Relaxed structures: F-43m ZnS(110) on Ia-3 Y2O3(110)

4 cells of ZnS(110) on 1 of Y2O3(110), with [1-1-1] along [1-1-1]; the film is strained by −1.5% and −1.5% in the plane and +1.2% along its normal. The learned potential PET-MAD placed the film on the substrate, for up to three pairs of terminations. DFT then relaxed up to 6 Å on each side of the interface, with the rest of the substrate held and the rest of the film rigid, and the same atoms of each slab alone.

The strained slab of F-43m ZnS(110) alone (40 S and 40 Zn atoms), relaxed in r2SCAN+rVV10:
80
Lattice="9.167 0 0 -3.0557 8.6428 0 0 0 30.72" pbc="T T F"
S 2.341 0.146 6.572
S -0.715 2.307 6.572
S 5.396 4.467 6.573
S 2.34 6.627 6.571
Zn 1.431 2.101 7.15
Zn 7.542 4.262 7.149
Zn 4.486 6.421 7.149
Zn 1.431 8.583 7.149
Zn 7.771 1.339 8.549
Zn 1.66 5.66 8.549
Zn -1.396 7.821 8.549
Zn 4.715 3.5 8.55
S 5.458 1.31 8.665
S 2.403 3.471 8.665
S -0.652 5.632 8.665
S 5.459 7.793 8.664
S 2.393 0.213 10.536
S -0.663 2.373 10.536
S 5.449 4.535 10.536
S 2.393 6.695 10.536
Zn 4.704 0.24 10.584
Zn 1.648 2.4 10.584
Zn -1.407 4.561 10.584
Zn 4.704 6.722 10.584
S 5.463 1.31 12.478
Zn 7.77 1.332 12.478
S 2.408 3.47 12.478
Zn 4.715 3.492 12.478
S -0.648 5.631 12.478
Zn 1.659 5.653 12.478
Zn -1.397 7.814 12.478
S 5.463 7.792 12.478
S 2.408 0.229 14.4
Zn 4.715 0.251 14.4
S -0.648 2.39 14.4
Zn 1.659 2.412 14.4
Zn -1.397 4.573 14.4
S 5.463 4.551 14.4
S 2.408 6.711 14.4
Zn 4.715 6.733 14.4
S 5.463 1.31 16.323
Zn 7.77 1.332 16.323
S 2.408 3.47 16.323
Zn 4.715 3.492 16.323
S -0.648 5.631 16.323
Zn 1.659 5.653 16.323
Zn -1.397 7.814 16.323
S 5.463 7.792 16.323
S 2.408 0.229 18.245
Zn 4.715 0.251 18.245
S -0.648 2.39 18.245
Zn 1.659 2.412 18.245
Zn -1.397 4.573 18.245
S 5.463 4.551 18.245
S 2.408 6.711 18.245
Zn 4.715 6.733 18.245
Zn 7.763 1.32 20.135
Zn 4.707 3.481 20.135
Zn 1.652 5.641 20.135
Zn -1.404 7.802 20.135
S 5.452 1.292 20.189
S 2.396 3.452 20.189
S -0.66 5.613 20.189
S 5.452 7.774 20.189
S 2.407 0.231 22.057
S -0.649 2.391 22.057
S 5.463 4.552 22.057
S 2.407 6.713 22.057
Zn 4.719 0.26 22.173
Zn 1.663 2.42 22.173
Zn -1.393 4.581 22.173
Zn 4.719 6.742 22.173
Zn 7.547 1.021 23.569
Zn 4.491 3.182 23.569
Zn 1.435 5.342 23.569
Zn -1.62 7.503 23.569
S 5.4 1.225 24.149
S 2.344 3.385 24.149
S -0.711 5.546 24.149
S 5.4 7.707 24.149

The interface (60 O, 40 S, 40 Y and 40 Zn atoms), relaxed in r2SCAN+rVV10:
180
Lattice="9.167 0 0 -3.0557 8.6428 0 0 0 50.4" pbc="T T F"
O 5.155 0.825 6.942
Y 1.737 5.123 6.989
O 3.927 5.138 7.029
O 5.423 8.007 6.955
Y 4.38 2.929 7.19
O -0.431 5.522 7.151
Y -1.753 7.263 7.203
O 2.05 3.072 7.275
O 6.492 3.27 7.337
Y 7.308 1.183 7.363
Y 4.395 6.605 8.567
O -0.757 8.548 8.567
O 2.039 6.404 8.698
Y -1.496 4.283 8.818
O -0.489 2.272 8.852
Y 1.501 8.625 8.885
O 6.604 6.33 8.974
O 6.793 0.095 9.221
Y 1.686 2.013 9.17
O 4.019 2.173 9.213
O 6.594 3.25 10.632
O 4.067 5.609 10.611
Y -1.328 7.403 10.584
O -0.473 5.261 10.715
Y 7.82 1.367 10.795
Y 1.728 5.679 10.814
O 2.052 3.471 10.881
O 0.85 0.788 10.97
Y 4.398 3.394 11.035
O 0.835 7.836 10.957
O 3.917 8.638 12.344
Y 7.441 4.462 12.42
O -2.329 6.713 12.426
O 3.783 1.839 12.582
Y 1.528 2.161 12.664
O -0.727 2.482 12.745
Y 4.583 6.482 12.664
O 2.329 6.251 12.902
Y 1.726 8.502 12.907
O 5.25 4.326 12.983
Y 7.838 0.94 14.292
O 2.194 3.515 14.371
O -0.862 5.123 14.38
O 0.994 0.853 14.452
Y 4.385 2.96 14.535
Y -1.726 7.282 14.535
O 0.473 7.704 14.617
O 5.638 1.08 14.699
O 5.117 7.377 14.69
Y 1.329 5.542 14.778
O 5.385 4.231 16.087
O 8.173 2.119 16.168
Y 1.329 2.301 16.163
O 2.583 6.624 16.325
Y 4.583 0 16.406
Y -1.528 4.321 16.406
O 3.529 2.018 16.488
Y 4.782 6.342 16.649
O -2.061 6.524 16.644
O 0.727 4.412 16.725
Y 4.782 3.101 18.034
O 0.994 1.265 18.122
O 0.473 7.563 18.113
O 5.638 0.939 18.195
Y 7.838 1.361 18.277
Y 1.726 5.683 18.277
O 6.973 3.52 18.433
O 3.917 5.128 18.441
O 5.117 7.789 18.36
Y -1.726 7.703 18.52
O 0.838 4.309 19.815
Y 4.389 0.143 19.916
O 3.792 2.393 19.924
Y 1.528 2.149 20.15
O 6.839 6.162 20.08
Y 4.591 6.487 20.15
O 2.346 6.809 20.195
O 8.418 1.917 20.394
Y -1.325 4.18 20.376
O -0.872 8.631 20.439
Y 1.753 5.278 21.752
O 5.269 0.851 21.888
O 4.098 5.174 21.927
O 5.251 7.822 21.936
Y 4.379 2.967 22.049
O 2.123 3.075 22.147
Y -1.721 7.297 22.057
O 6.583 3.426 22.158
O -0.478 5.421 22.192
Y 7.48 1.237 22.333
O 2.365 0.074 23.313
O 2.151 6.613 23.364
O -0.339 2.487 23.555
Y 4.334 6.644 23.646
Y -1.497 4.309 23.779
Y 1.5 8.593 23.823
Y 1.729 1.948 23.996
O 3.967 2.202 24.226
O 6.578 6.274 24.155
O 6.799 0.088 24.266
Zn -1.951 7.113 25.809
Zn 7.395 0.818 25.951
Zn 4.423 2.927 25.964
S 3.608 5.101 25.967
S 0.504 0.668 26.132
S 6.693 3.006 26.057
S 0.389 7.21 26.055
Zn 1.477 5.346 26.548
S 3.572 1.854 27.888
S 6.609 6.148 27.91
S 3.511 8.31 27.878
Zn 1.272 1.711 28.006
S 0.499 3.922 27.996
Zn 7.329 3.979 28.018
Zn 4.323 6.14 27.95
Zn 1.191 8.294 27.961
Zn 7.317 0.677 29.828
S 0.467 0.715 29.91
Zn 4.289 2.87 29.857
S 6.597 2.875 29.896
Zn 1.248 5.039 29.907
S 3.551 5.063 29.861
Zn -1.833 7.181 29.85
S 0.479 7.216 29.881
Zn 1.234 1.791 31.793
S 3.542 1.813 31.794
S 0.486 3.974 31.794
Zn 7.346 3.952 31.793
Zn 4.29 6.112 31.793
S 6.598 6.134 31.794
Zn 1.234 8.273 31.793
S 3.542 8.295 31.794
S 0.486 0.733 33.716
Zn 7.346 0.711 33.716
Zn 4.29 2.871 33.716
S 6.597 2.893 33.716
Zn 1.234 5.032 33.716
S 3.542 5.054 33.716
Zn -1.821 7.193 33.716
S 0.486 7.214 33.716
Zn 1.234 1.791 35.638
S 3.542 1.813 35.638
S 0.486 3.974 35.638
Zn 7.346 3.952 35.638
Zn 4.29 6.112 35.638
S 6.598 6.134 35.638
Zn 1.234 8.273 35.638
S 3.542 8.295 35.638
S 0.486 0.733 37.561
Zn 7.346 0.711 37.56
Zn 4.29 2.871 37.56
S 6.597 2.893 37.561
Zn 1.234 5.032 37.56
S 3.542 5.054 37.561
Zn -1.821 7.193 37.56
S 0.486 7.214 37.561
Zn 1.243 1.802 39.451
S 3.555 1.83 39.505
S 0.499 3.99 39.505
Zn 7.354 3.962 39.451
Zn 4.299 6.123 39.451
S 6.611 6.151 39.505
Zn 1.243 8.284 39.451
S 3.555 8.312 39.505
S 0.485 0.733 41.373
S 6.596 2.893 41.373
S 3.54 5.054 41.373
S 0.485 7.215 41.373
Zn 7.339 0.704 41.489
Zn 4.284 2.865 41.489
Zn 1.228 5.026 41.489
Zn -1.828 7.186 41.489
Zn 1.453 2.105 42.885
Zn 7.564 4.266 42.885
Zn 4.508 6.427 42.885
Zn 1.453 8.588 42.885
S 3.601 1.901 43.465
S 0.545 4.061 43.465
S 6.656 6.222 43.465
S 3.601 8.383 43.465
